Relaxed structures: Zn0.4375Cd0.5625Se/Zn0.25Mg0.75Se0.75Te0.25 on InP(001)

Each layer is strained to the substrate's lattice, and an alloy is one quasirandom cell.

A superlattice of the two layers (Cd14Mg20Se41Te7Zn14), relaxed in r2SCAN:
96
Lattice="8.3226 0 0 0 8.3226 0 0 0 36.1164" pbc="T T T"
Cd 4.129 0.025 0.598
Cd 4.166 4.127 0.715
Zn 0.029 0.029 0.783
Zn 0.002 4.129 0.841
Se 6.301 0.004 2.107
Se 2.024 0.101 2.203
Se 6.326 4.155 2.223
Se 2.003 4.048 2.262
Zn 2.052 2.049 3.692
Cd 2.055 6.259 3.709
Cd 6.285 6.288 3.75
Cd 6.278 2.033 3.768
Se 4.029 2.07 5.131
Se 0.142 1.951 5.237
Se 4.159 6.238 5.275
Se 0.02 6.361 5.377
Cd 0.04 4.112 6.729
Zn 0.042 0.038 6.777
Cd 4.103 0.042 6.81
Cd 4.097 4.106 6.799
Se 6.363 0.122 8.182
Se 1.942 -0.001 8.324
Se 6.259 4.049 8.29
Se 2.037 4.165 8.429
Zn 2.013 2.054 9.69
Zn 6.318 2.055 9.677
Zn 2.005 6.272 9.706
Cd 6.318 6.277 9.692
Se 4.163 2.032 10.889
Se 4.045 6.279 11.026
Se 0.004 2.07 11.131
Se 0.12 6.254 11.265
Zn 0.038 4.121 12.527
Cd 4.077 4.106 12.485
Zn 0.033 0.043 12.553
Cd 4.105 0.048 12.6
Se 6.325 4.159 13.858
Se 6.355 0.004 13.95
Se 1.944 0.132 14.096
Se 1.956 4.04 14.054
Cd 6.291 2.125 15.5
Cd 2.017 6.236 15.518
Cd 6.309 6.2 15.488
Zn 2 2.1 15.558
Se 4.058 2.109 16.915
Se 4.178 6.217 17.024
Se 0.078 2.128 17.079
Se 8.306 6.202 17.187
Mg 4.242 0.033 18.385
Mg 8.232 0.031 18.518
Mg 4.137 4.131 18.481
Mg 0.032 4.135 18.669
Se 6.191 0.035 20.032
Se 6.176 4.127 20.017
Te 2.125 0.02 20.087
Se 2.161 4.141 20.096
Mg 6.124 6.233 21.468
Mg 6.127 2.092 21.561
Mg 2.231 2.182 21.726
Mg 2.234 6.14 21.663
Te 8.284 6.152 23.141
Te 8.291 2.154 23.237
Se 4.242 6.271 23.201
Se 4.235 2.059 23.282
Zn 4.246 8.292 24.623
Mg 4.18 4.202 24.718
Mg 8.186 8.272 24.798
Zn 8.302 4.195 24.854
Se 2.057 4.222 26.196
Se 6.261 4.217 26.205
Te 2.176 8.287 26.216
Se 6.123 8.26 26.24
Mg 6.225 2.102 27.624
Zn 6.221 6.21 27.618
Zn 2.103 6.158 27.707
Mg 2.094 2.216 27.765
Se 4.198 6.176 29.045
Se 8.291 6.209 29.003
Se 8.276 2.114 29.13
Se 4.21 2.133 29.163
Mg 4.267 8.287 30.485
Mg 8.212 8.289 30.49
Mg 8.295 4.197 30.607
Mg 4.205 4.189 30.651
Se 2.08 4.175 32.069
Se 6.262 4.192 32.148
Te 2.08 8.292 32.097
Se 6.238 8.29 32.103
Mg 6.195 2.069 33.57
Mg 2.143 2.196 33.661
Mg 2.16 6.109 33.713
Mg 6.211 6.251 33.659
Se 4.192 2.117 35.121
Se 4.193 6.199 35.194
Te 8.307 2.1 35.334
Te 0.021 6.22 35.409
